Relaxed structures from a DFT study of Cl at the Σ5 (001) twist grain boundary in fcc Rh

They can include metastable forms and reference structures, such as a clean host or a free molecule. Learned potentials proposed many of the starting structures, and made any amorphous part.

A periodic cell (ClRh149), relaxed in r2SCAN with the first 20 atoms held:
150
Lattice="6.0093 6.0093 0 -6.0093 6.0093 0 -1.7949 2.9904 29.013" pbc="T T T"
Rh 1.199 3.612 0.053
Rh 1.199 9.621 0.053
Rh -1.803 6.61 1.849
Rh 4.206 6.611 1.849
Rh 0.623 1.818 2.097
Rh -0.586 4.186 2.097
Rh -4.228 5.393 2.096
Rh 1.781 5.392 2.096
Rh 0.623 7.827 2.097
Rh -3.02 9.035 2.098
Rh 2.989 9.035 2.098
Rh -0.586 10.195 2.097
Rh -1.814 4.178 28.816
Rh -4.18 5.386 28.814
Rh -3.021 7.82 28.818
Rh 2.988 7.82 28.818
Rh -5.389 9.029 28.817
Rh 0.62 9.029 28.817
Rh -1.814 10.187 28.816
Rh -4.18 11.394 28.814
Rh -1.209 2.386 3.912
Rh -2.402 4.819 3.909
Rh 3.607 4.82 3.91
Rh -0.015 6.011 3.914
Rh -3.597 7.206 3.916
Rh 2.411 7.203 3.914
Rh -1.208 8.398 3.912
Rh -0.013 12.019 3.914
Rh 1.199 3.605 3.952
Rh 1.202 9.613 3.952
Rh 0.595 1.789 5.824
Rh -0.613 4.204 5.823
Rh -4.207 5.41 5.828
Rh 1.798 5.41 5.827
Rh -1.806 6.606 5.823
Rh 4.201 6.604 5.825
Rh 0.596 7.802 5.823
Rh -3.002 9.006 5.823
Rh 3.009 9.005 5.822
Rh -0.613 10.215 5.82
Rh -1.201 2.395 7.719
Rh 1.189 3.599 7.724
Rh -2.416 4.795 7.719
Rh -0.018 6.004 7.725
Rh -3.605 7.21 7.721
Rh 2.4 7.198 7.729
Rh -1.201 8.416 7.725
Rh 1.202 9.607 7.725
Rh -2.418 10.805 7.717
Rh -0.005 12.011 7.723
Rh -0.607 4.204 9.624
Rh -4.217 5.406 9.621
Rh 1.795 5.406 9.616
Rh -1.811 6.594 9.616
Rh 4.201 6.589 9.619
Rh -5.402 7.8 9.64
Rh 0.595 7.8 9.614
Rh -3.025 9.005 9.627
Rh 2.983 9.012 9.618
Rh -0.613 10.201 9.612
Rh -1.228 2.404 11.45
Rh 1.211 3.616 11.513
Rh -2.437 4.808 11.525
Rh 0.001 5.995 11.53
Rh -3.626 7.195 11.541
Rh 2.381 7.185 11.515
Rh -1.213 8.402 11.495
Rh 1.196 9.614 11.529
Rh -2.424 10.801 11.533
Rh 0.017 11.986 11.506
Rh -0.641 4.219 13.35
Rh -1.803 6.613 13.344
Rh 4.185 6.599 13.324
Rh 0.574 7.814 13.353
Rh -2.978 8.98 13.37
Rh 2.995 8.972 13.355
Rh -0.62 10.193 13.358
Rh -4.189 5.324 13.574
Rh 1.811 5.394 13.603
Cl -5.876 7.904 13.818
Rh -1.181 8.408 15.411
Rh -1.32 2.471 15.54
Rh -4.66 7.163 15.574
Rh 0.052 4.848 15.665
Rh -2.366 5.971 15.661
Rh 1.239 7.205 15.654
Rh -3.591 9.648 15.671
Rh 2.363 9.649 15.673
Rh 0.018 10.835 15.66
Rh -2.415 11.99 15.669
Rh -1.79 4.204 17.503
Rh -4.198 5.433 17.509
Rh 1.821 5.416 17.528
Rh -0.588 6.627 17.49
Rh -2.971 7.819 17.486
Rh 3.02 7.82 17.502
Rh -5.393 9.016 17.479
Rh 0.598 9.01 17.49
Rh -1.775 10.205 17.491
Rh -0.587 12.633 17.47
Rh -1.183 2.404 19.396
Rh 0.004 4.807 19.395
Rh -2.387 6.017 19.397
Rh -4.797 7.223 19.393
Rh 1.208 7.221 19.404
Rh -1.184 8.415 19.404
Rh -3.588 9.605 19.391
Rh 2.417 9.611 19.398
Rh 0.01 10.823 19.391
Rh -2.38 12.027 19.396
Rh -1.797 4.207 21.293
Rh -4.194 5.411 21.294
Rh 1.819 5.409 21.289
Rh -0.587 6.608 21.298
Rh -2.995 7.81 21.296
Rh 3.019 7.807 21.294
Rh -5.398 9.021 21.293
Rh 0.611 9.021 21.293
Rh -1.794 10.218 21.29
Rh -0.581 12.621 21.298
Rh 0.016 4.806 23.194
Rh -2.393 6.003 23.193
Rh -4.798 7.217 23.194
Rh 1.211 7.215 23.192
Rh -7.207 8.412 23.19
Rh -1.198 8.412 23.189
Rh -3.596 9.615 23.19
Rh 2.413 9.612 23.191
Rh 0.015 10.816 23.194
Rh -2.392 12.013 23.192
Rh -1.786 4.205 25.091
Rh -4.201 5.413 25.089
Rh -0.593 6.607 25.087
Rh -2.994 7.802 25.088
Rh 3.014 7.803 25.087
Rh -5.408 9.009 25.09
Rh 0.601 9.008 25.089
Rh -1.786 10.215 25.09
Rh -4.2 11.423 25.089
Rh -0.593 12.617 25.087
Rh 0.003 4.816 27.001
Rh -2.385 6.009 27
Rh -4.814 7.202 27
Rh 1.195 7.202 27.001
Rh -7.202 8.394 27.002
Rh -1.192 8.395 27.002
Rh -3.599 9.61 26.963
Rh 2.41 9.61 26.963
Rh 0.002 10.825 27.002
Rh -2.385 12.018 27

A periodic cell (ClRh149), relaxed in r2SCAN with the first 20 atoms held:
150
Lattice="6.0093 6.0093 0 -6.0093 6.0093 0 -1.7949 2.9904 29.013" pbc="T T T"
Rh 1.199 3.612 0.053
Rh 1.199 9.621 0.053
Rh -1.803 6.61 1.849
Rh 4.206 6.611 1.849
Rh 0.623 1.818 2.097
Rh -0.586 4.186 2.097
Rh -4.228 5.393 2.096
Rh 1.781 5.392 2.096
Rh 0.623 7.827 2.097
Rh -3.02 9.035 2.098
Rh 2.989 9.035 2.098
Rh -0.586 10.195 2.097
Rh -1.814 4.178 28.816
Rh -4.18 5.386 28.814
Rh -3.021 7.82 28.818
Rh 2.988 7.82 28.818
Rh -5.389 9.029 28.817
Rh 0.62 9.029 28.817
Rh -1.814 10.187 28.816
Rh -4.18 11.394 28.814
Rh -1.206 2.391 3.91
Rh -2.401 4.822 3.912
Rh 3.61 4.822 3.912
Rh -0.013 6.012 3.912
Rh -3.594 7.207 3.912
Rh 2.414 7.205 3.912
Rh -1.206 8.4 3.908
Rh 1.203 9.615 3.949
Rh -0.012 12.022 3.912
Rh 1.203 3.607 3.95
Rh 0.602 1.797 5.821
Rh -0.609 4.21 5.82
Rh -4.203 5.416 5.827
Rh 1.806 5.416 5.826
Rh -1.803 6.611 5.82
Rh 4.209 6.609 5.82
Rh 0.599 7.804 5.819
Rh -2.996 9.013 5.819
Rh 3.011 9.011 5.82
Rh -0.607 10.217 5.819
Rh -1.195 2.404 7.715
Rh 1.198 3.611 7.719
Rh -2.413 4.804 7.715
Rh -0.001 6.011 7.719
Rh -3.597 7.219 7.72
Rh 2.41 7.214 7.717
Rh -1.195 8.414 7.716
Rh 1.195 9.614 7.722
Rh -2.408 10.811 7.718
Rh 0.005 12.018 7.716
Rh -0.602 4.211 9.613
Rh -4.206 5.41 9.616
Rh 1.804 5.41 9.616
Rh -1.802 6.606 9.616
Rh 4.209 6.608 9.608
Rh -5.404 7.814 9.612
Rh 0.607 7.812 9.62
Rh -3.008 9.016 9.62
Rh 3.002 9.015 9.612
Rh -0.6 10.222 9.62
Rh -1.201 2.404 11.494
Rh 1.208 3.611 11.53
Rh -2.405 4.813 11.529
Rh 0.021 5.986 11.512
Rh -3.63 7.191 11.511
Rh 2.4 7.207 11.527
Rh -1.201 8.413 11.489
Rh 1.23 9.636 11.514
Rh -2.42 10.845 11.512
Rh 0.005 12.018 11.529
Rh -1.808 6.562 13.323
Rh 0.652 7.808 13.326
Rh -3.05 9.02 13.322
Rh -0.594 10.267 13.323
Rh -0.612 4.184 13.362
Rh 4.219 6.635 13.362
Rh -5.43 7.828 13.366
Rh 3.032 9.001 13.362
Rh -4.205 5.407 13.618
Rh 1.804 5.407 13.616
Cl -1.2 8.41 14.81
Rh -1.196 2.395 15.424
Rh 0.002 4.836 15.673
Rh -2.422 5.923 15.667
Rh -4.764 7.203 15.671
Rh 1.286 7.175 15.666
Rh -3.676 9.631 15.668
Rh 2.373 9.602 15.673
Rh 0.033 10.881 15.67
Rh -2.391 11.97 15.671
Rh -1.795 4.181 17.501
Rh -4.2 5.398 17.528
Rh 1.81 5.398 17.528
Rh -0.595 6.612 17.5
Rh -2.988 7.806 17.501
Rh 3.026 7.804 17.501
Rh -5.416 9.003 17.501
Rh 0.598 9 17.502
Rh -1.794 10.194 17.501
Rh -0.596 12.625 17.5
Rh -1.194 2.394 19.411
Rh 0.002 4.791 19.407
Rh -2.39 6.006 19.401
Rh -4.809 7.206 19.407
Rh 1.203 7.207 19.403
Rh -1.194 8.403 19.393
Rh -3.593 9.598 19.401
Rh 2.418 9.6 19.406
Rh -0.001 10.802 19.401
Rh -2.393 12.017 19.407
Rh -1.808 4.197 21.297
Rh -4.2 5.4 21.298
Rh 1.809 5.4 21.299
Rh -0.589 6.601 21.303
Rh -2.998 7.797 21.298
Rh 3.012 7.79 21.297
Rh -5.404 9.016 21.297
Rh 0.606 9.009 21.298
Rh -1.802 10.207 21.298
Rh -0.582 12.611 21.301
Rh 0.01 4.799 23.198
Rh -2.397 5.994 23.197
Rh -4.802 7.21 23.198
Rh 1.207 7.208 23.197
Rh -7.212 8.404 23.194
Rh -1.202 8.404 23.192
Rh -3.6 9.606 23.194
Rh 2.409 9.604 23.195
Rh 0.012 10.808 23.197
Rh -2.396 12.004 23.198
Rh -1.789 4.199 25.092
Rh -4.203 5.408 25.095
Rh -0.597 6.602 25.089
Rh -2.997 7.798 25.089
Rh 3.012 7.796 25.09
Rh -5.412 9.004 25.092
Rh 0.598 9.002 25.091
Rh -1.788 10.209 25.091
Rh -4.204 11.417 25.095
Rh -0.596 12.612 25.09
Rh 0.001 4.813 27.002
Rh -2.386 6.006 27.002
Rh -4.816 7.199 27.002
Rh 1.193 7.199 27.002
Rh -7.203 8.392 27.005
Rh -1.194 8.392 27.004
Rh -3.6 9.607 26.964
Rh 2.408 9.607 26.964
Rh 0.001 10.822 27.003
Rh -2.386 12.015 27.001

A periodic cell (ClRh149), relaxed in r2SCAN with the first 20 atoms held:
150
Lattice="6.0093 6.0093 0 -6.0093 6.0093 0 -1.7949 2.9904 29.013" pbc="T T T"
Rh 1.199 3.612 0.053
Rh 1.199 9.621 0.053
Rh -1.803 6.61 1.849
Rh 4.206 6.611 1.849
Rh 0.623 1.818 2.097
Rh -0.586 4.186 2.097
Rh -4.228 5.393 2.096
Rh 1.781 5.392 2.096
Rh 0.623 7.827 2.097
Rh -3.02 9.035 2.098
Rh 2.989 9.035 2.098
Rh -0.586 10.195 2.097
Rh -1.814 4.178 28.816
Rh -4.18 5.386 28.814
Rh -3.021 7.82 28.818
Rh 2.988 7.82 28.818
Rh -5.389 9.029 28.817
Rh 0.62 9.029 28.817
Rh -1.814 10.187 28.816
Rh -4.18 11.394 28.814
Rh -1.206 2.39 3.911
Rh -2.403 4.82 3.915
Rh 3.609 4.821 3.912
Rh -0.013 6.012 3.913
Rh -3.595 7.206 3.914
Rh 2.415 7.204 3.914
Rh -1.206 8.4 3.911
Rh -0.011 12.022 3.915
Rh 1.202 3.608 3.952
Rh 1.202 9.615 3.951
Rh 0.598 1.799 5.823
Rh -0.614 4.207 5.823
Rh -4.205 5.416 5.829
Rh 1.806 5.417 5.828
Rh -1.803 6.61 5.825
Rh 4.21 6.609 5.824
Rh 0.599 7.804 5.824
Rh -2.997 9.012 5.823
Rh 3.013 9.006 5.822
Rh -0.609 10.217 5.825
Rh -1.196 2.403 7.727
Rh 1.2 3.6 7.731
Rh -2.405 4.805 7.728
Rh 0.008 5.993 7.714
Rh -3.616 7.209 7.714
Rh 2.405 7.223 7.729
Rh -1.196 8.413 7.708
Rh 1.211 9.624 7.717
Rh -2.419 10.827 7.714
Rh -0.006 12.015 7.729
Rh -0.588 4.2 9.636
Rh -4.208 5.409 9.635
Rh 1.802 5.41 9.634
Rh -1.818 6.55 9.601
Rh 4.192 6.617 9.632
Rh -5.416 7.799 9.636
Rh 0.659 7.799 9.61
Rh -3.064 9.029 9.609
Rh 3.011 9.028 9.636
Rh -0.59 10.273 9.61
Cl -1.21 8.405 10.961
Rh -1.204 2.403 11.519
Rh 1.218 3.591 11.572
Rh -2.384 4.825 11.568
Rh 0.044 5.955 11.595
Rh -3.664 7.164 11.594
Rh 2.387 7.227 11.569
Rh 1.258 9.661 11.597
Rh -2.446 10.876 11.594
Rh -0.018 12.004 11.569
Rh -0.615 4.183 13.394
Rh 4.218 6.636 13.394
Rh -1.776 6.661 13.373
Rh -5.433 7.828 13.393
Rh 0.548 7.843 13.374
Rh -2.949 8.984 13.37
Rh 3.031 9.001 13.392
Rh -0.628 10.168 13.373
Rh -4.205 5.409 13.623
Rh 1.803 5.407 13.622
Rh -1.199 2.397 15.437
Rh -1.198 8.405 15.419
Rh 1.238 7.187 15.648
Rh -3.633 9.624 15.649
Rh 0.02 4.817 15.679
Rh -2.416 5.97 15.652
Rh -4.784 7.187 15.673
Rh 2.387 9.623 15.676
Rh 0.021 10.838 15.655
Rh -2.414 11.993 15.678
Rh -1.796 4.187 17.491
Rh -4.202 5.401 17.514
Rh 1.807 5.4 17.513
Rh -0.598 6.618 17.48
Rh -2.984 7.807 17.482
Rh 3.019 7.808 17.491
Rh -5.413 9.002 17.491
Rh 0.59 9.004 17.483
Rh -1.798 10.192 17.48
Rh -0.599 12.623 17.491
Rh -1.196 2.395 19.402
Rh -0.002 4.8 19.395
Rh -2.39 6.005 19.394
Rh -4.803 7.208 19.397
Rh 1.203 7.211 19.396
Rh -1.197 8.405 19.394
Rh -3.598 9.598 19.395
Rh 2.408 9.601 19.395
Rh -0.006 10.806 19.395
Rh -2.394 12.011 19.395
Rh -1.804 4.2 21.291
Rh -4.202 5.401 21.294
Rh 1.807 5.401 21.295
Rh -0.59 6.603 21.297
Rh -2.999 7.797 21.292
Rh 3.009 7.798 21.291
Rh -5.405 9.012 21.291
Rh 0.603 9.013 21.292
Rh -1.805 10.208 21.293
Rh -0.59 12.611 21.296
Rh 0.009 4.799 23.192
Rh -2.399 5.996 23.193
Rh -4.804 7.21 23.192
Rh 1.206 7.21 23.192
Rh -7.213 8.405 23.188
Rh -1.204 8.405 23.19
Rh -3.601 9.607 23.19
Rh 2.408 9.607 23.189
Rh 0.01 10.809 23.192
Rh -2.398 12.006 23.193
Rh -1.79 4.2 25.089
Rh -4.204 5.409 25.089
Rh -0.598 6.603 25.087
Rh -2.999 7.798 25.087
Rh 3.011 7.798 25.087
Rh -5.413 9.004 25.089
Rh 0.598 9.003 25.089
Rh -1.789 10.21 25.089
Rh -4.205 11.418 25.089
Rh -0.598 12.613 25.087
Rh 0.001 4.814 27.001
Rh -2.387 6.006 27
Rh -4.816 7.2 27
Rh 1.193 7.199 27
Rh -7.203 8.392 27.002
Rh -1.194 8.392 27.002
Rh -3.601 9.608 26.962
Rh 2.408 9.607 26.962
Rh 0.001 10.823 27.001
Rh -2.386 12.016 27

A periodic cell (ClRh150), relaxed in r2SCAN with the first 20 atoms held:
151
Lattice="6.0093 6.0093 0 -6.0093 6.0093 0 -1.7949 2.9904 29.013" pbc="T T T"
Rh 1.199 3.612 0.053
Rh 1.199 9.621 0.053
Rh -1.803 6.61 1.849
Rh 4.206 6.611 1.849
Rh 0.623 1.818 2.097
Rh -0.586 4.186 2.097
Rh -4.228 5.393 2.096
Rh 1.781 5.392 2.096
Rh 0.623 7.827 2.097
Rh -3.02 9.035 2.098
Rh 2.989 9.035 2.098
Rh -0.586 10.195 2.097
Rh -1.814 4.178 28.816
Rh -4.18 5.386 28.814
Rh -3.021 7.82 28.818
Rh 2.988 7.82 28.818
Rh -5.389 9.029 28.817
Rh 0.62 9.029 28.817
Rh -1.814 10.187 28.816
Rh -4.18 11.394 28.814
Rh -1.211 2.397 3.904
Rh 1.197 3.612 3.944
Rh -2.405 4.829 3.904
Rh 3.604 4.829 3.904
Rh -0.018 6.019 3.905
Rh -3.6 7.213 3.905
Rh 2.412 7.214 3.905
Rh -1.212 8.406 3.903
Rh 1.197 9.622 3.943
Rh -0.019 12.028 3.905
Rh 0.585 1.808 5.809
Rh -0.621 4.223 5.808
Rh -4.215 5.429 5.811
Rh 1.793 5.43 5.809
Rh -1.812 6.625 5.806
Rh 4.195 6.621 5.811
Rh 0.591 7.818 5.807
Rh -3.011 9.026 5.809
Rh 3.003 9.024 5.811
Rh -0.62 10.229 5.81
Rh -1.218 2.427 7.701
Rh 1.176 3.626 7.702
Rh -2.424 4.827 7.698
Rh -0.015 6.031 7.7
Rh -3.62 7.235 7.697
Rh 2.392 7.236 7.705
Rh -1.213 8.433 7.695
Rh 1.187 9.635 7.701
Rh -2.431 10.83 7.699
Rh -0.019 12.035 7.7
Rh -0.623 4.246 9.598
Rh -4.226 5.443 9.59
Rh 1.775 5.436 9.594
Rh -1.824 6.639 9.586
Rh 4.184 6.628 9.589
Rh -5.437 7.832 9.583
Rh 0.579 7.838 9.6
Rh -3.038 9.036 9.584
Rh 2.975 9.046 9.604
Rh -0.612 10.244 9.591
Rh -1.219 2.454 11.462
Rh 1.192 3.62 11.483
Rh -2.449 4.85 11.509
Rh -0.026 6.039 11.495
Rh -3.633 7.213 11.498
Rh 2.363 7.248 11.471
Rh -1.23 8.457 11.459
Rh 1.168 9.678 11.51
Rh -2.433 10.842 11.473
Rh -0.02 12.04 11.494
Rh -0.644 4.213 13.315
Rh -1.847 6.683 13.336
Rh 4.176 6.666 13.263
Rh -5.431 7.803 13.323
Rh 0.529 7.921 13.348
Rh -3.026 9.027 13.309
Rh 2.974 9.046 13.316
Rh 1.847 5.421 13.404
Rh -0.679 10.266 13.378
Rh -4.213 5.438 13.596
Rh -0.001 6.143 15.131
Rh 2.18 7.33 15.195
Rh -1.269 2.123 15.398
Rh -1.185 8.462 15.416
Cl 0.152 3.92 15.502
Rh -2.185 11.55 15.493
Rh -2.463 6.04 15.723
Rh -4.795 7.099 15.679
Rh -3.598 9.444 15.7
Rh 2.518 9.736 15.715
Rh 0.192 10.737 15.698
Rh 1.879 5.446 17.431
Rh 0.669 8.912 17.473
Rh -1.735 10.101 17.534
Rh -0.601 12.521 17.514
Rh -1.779 4.203 17.602
Rh -4.162 5.371 17.603
Rh -0.576 6.602 17.573
Rh -2.971 7.762 17.59
Rh 3.07 7.794 17.565
Rh -5.405 8.939 17.598
Rh -1.165 2.361 19.438
Rh 0.043 4.791 19.412
Rh -4.79 7.171 19.447
Rh 1.239 7.165 19.402
Rh -1.155 8.372 19.45
Rh -3.569 9.593 19.411
Rh 2.432 9.563 19.441
Rh 0.015 10.757 19.429
Rh -2.374 11.98 19.409
Rh -2.367 5.98 19.465
Rh -1.771 4.17 21.328
Rh -4.18 5.368 21.32
Rh 1.834 5.378 21.333
Rh -0.558 6.58 21.335
Rh -2.983 7.783 21.319
Rh 3.031 7.767 21.324
Rh -5.38 8.994 21.315
Rh 0.635 8.979 21.32
Rh -1.787 10.178 21.318
Rh -0.58 12.573 21.312
Rh 0.027 4.779 23.217
Rh -2.383 5.978 23.212
Rh -4.789 7.189 23.209
Rh 1.223 7.19 23.221
Rh -7.192 8.379 23.212
Rh -1.19 8.385 23.214
Rh -3.586 9.589 23.217
Rh 2.431 9.584 23.211
Rh 0.028 10.787 23.212
Rh -2.381 11.984 23.219
Rh -1.777 4.187 25.106
Rh -4.191 5.395 25.102
Rh -0.587 6.592 25.102
Rh -2.99 7.784 25.104
Rh 3.026 7.784 25.105
Rh -5.403 8.988 25.106
Rh 0.611 8.991 25.104
Rh -1.778 10.195 25.108
Rh -4.194 11.405 25.108
Rh -0.584 12.595 25.1
Rh 0.006 4.808 27.009
Rh -2.38 5.999 27.009
Rh -4.81 7.192 27.008
Rh 1.198 7.194 27.008
Rh -7.197 8.384 27.012
Rh -1.188 8.384 27.01
Rh -3.597 9.601 26.972
Rh 2.414 9.601 26.97
Rh 0.008 10.816 27.008
Rh -2.379 12.009 27.009

A periodic cell (ClRh149), relaxed in r2SCAN with the first 20 atoms held:
150
Lattice="6.0093 6.0093 0 -6.0093 6.0093 0 -1.7949 2.9904 29.013" pbc="T T T"
Rh 1.199 3.612 0.053
Rh 1.199 9.621 0.053
Rh -1.803 6.61 1.849
Rh 4.206 6.611 1.849
Rh 0.623 1.818 2.097
Rh -0.586 4.186 2.097
Rh -4.228 5.393 2.096
Rh 1.781 5.392 2.096
Rh 0.623 7.827 2.097
Rh -3.02 9.035 2.098
Rh 2.989 9.035 2.098
Rh -0.586 10.195 2.097
Rh -1.814 4.178 28.816
Rh -4.18 5.386 28.814
Rh -3.021 7.82 28.818
Rh 2.988 7.82 28.818
Rh -5.389 9.029 28.817
Rh 0.62 9.029 28.817
Rh -1.814 10.187 28.816
Rh -4.18 11.394 28.814
Rh -1.204 2.389 3.911
Rh -2.399 4.82 3.914
Rh 3.611 4.819 3.913
Rh -0.011 6.01 3.914
Rh -3.592 7.205 3.913
Rh 2.417 7.204 3.914
Rh -1.204 8.398 3.911
Rh -0.01 12.02 3.914
Rh 1.205 3.605 3.951
Rh 1.204 9.613 3.951
Rh 0.604 1.791 5.824
Rh -0.606 4.205 5.823
Rh -4.201 5.412 5.827
Rh 1.809 5.412 5.827
Rh -1.799 6.607 5.825
Rh 4.211 6.605 5.823
Rh 0.604 7.801 5.824
Rh -2.992 9.008 5.822
Rh 3.016 9.008 5.821
Rh -0.605 10.212 5.822
Rh -1.189 2.398 7.719
Rh 1.201 3.602 7.723
Rh -2.404 4.796 7.721
Rh 0.008 6.003 7.72
Rh -3.597 7.215 7.721
Rh 2.417 7.21 7.721
Rh -1.186 8.408 7.725
Rh 1.204 9.609 7.727
Rh -2.405 10.805 7.721
Rh 0.003 12.01 7.718
Rh -0.594 4.206 9.618
Rh -4.197 5.403 9.615
Rh 1.815 5.404 9.623
Rh -1.803 6.596 9.61
Rh 4.21 6.594 9.62
Rh -5.398 7.8 9.62
Rh 0.618 7.801 9.621
Rh -3.004 9.01 9.622
Rh 3.009 9.004 9.626
Rh -0.59 10.22 9.626
Rh -1.2 2.375 11.504
Rh 1.21 3.603 11.512
Rh -2.41 4.807 11.525
Rh 0.01 6 11.514
Rh -3.6 7.191 11.524
Rh 2.412 7.193 11.544
Rh -1.191 8.4 11.488
Rh 1.225 9.62 11.527
Rh -2.393 10.81 11.536
Rh 0.027 12.009 11.529
Rh -0.645 4.168 13.342
Rh -0.59 10.18 13.344
Rh -1.775 6.611 13.358
Rh 4.346 6.654 13.436
Rh -5.379 7.847 13.356
Rh 0.584 7.836 13.35
Rh -2.958 8.971 13.354
Rh 3.019 8.994 13.357
Rh 1.679 5.334 13.476
Rh -4.19 5.41 13.601
Cl 3.135 5.918 15.195
Rh -1.185 2.478 15.442
Rh -1.192 8.421 15.411
Rh 0.029 10.845 15.645
Rh -0.008 4.843 15.661
Rh -2.428 6.001 15.662
Rh -4.804 7.203 15.671
Rh 1.184 7.215 15.694
Rh -3.646 9.598 15.667
Rh 2.386 9.63 15.66
Rh -1.808 4.201 17.489
Rh -4.215 5.412 17.52
Rh -0.622 6.628 17.501
Rh -2.999 7.822 17.484
Rh 3.025 7.841 17.509
Rh -5.442 9.008 17.492
Rh 0.579 9.025 17.483
Rh -1.792 10.201 17.504
Rh -0.618 12.628 17.474
Rh 1.78 5.401 17.567
Rh -1.209 2.401 19.399
Rh -0.022 4.804 19.401
Rh -2.407 6.015 19.403
Rh -4.813 7.22 19.397
Rh 1.199 7.226 19.395
Rh -1.206 8.411 19.403
Rh -3.609 9.61 19.393
Rh 2.394 9.623 19.406
Rh -0.02 10.82 19.39
Rh -2.395 12.025 19.377
Rh -1.8 4.209 21.291
Rh -4.209 5.4 21.29
Rh 1.799 5.412 21.294
Rh -0.604 6.624 21.291
Rh -3.021 7.806 21.29
Rh 3.002 7.807 21.292
Rh -5.412 9.02 21.294
Rh 0.595 9.021 21.297
Rh -1.812 10.217 21.293
Rh -0.598 12.62 21.298
Rh 0.005 4.808 23.194
Rh -2.404 6.001 23.194
Rh -4.81 7.214 23.194
Rh 1.198 7.217 23.192
Rh -7.218 8.413 23.189
Rh -1.213 8.412 23.19
Rh -3.608 9.614 23.19
Rh 2.401 9.611 23.194
Rh 0.003 10.816 23.193
Rh -2.405 12.013 23.192
Rh -1.793 4.205 25.088
Rh -4.208 5.413 25.089
Rh -0.603 6.608 25.087
Rh -3.004 7.801 25.087
Rh 3.008 7.802 25.088
Rh -5.416 9.009 25.094
Rh 0.592 9.008 25.093
Rh -1.796 10.214 25.088
Rh -4.209 11.425 25.089
Rh -0.602 12.616 25.085
Rh -0.001 4.815 27
Rh -2.389 6.009 27.001
Rh -4.819 7.202 27
Rh 1.19 7.201 27.002
Rh -7.207 8.394 27.002
Rh -1.196 8.395 27
Rh -3.602 9.61 26.964
Rh 2.406 9.609 26.962
Rh -0.002 10.826 27.001
Rh -2.389 12.018 27
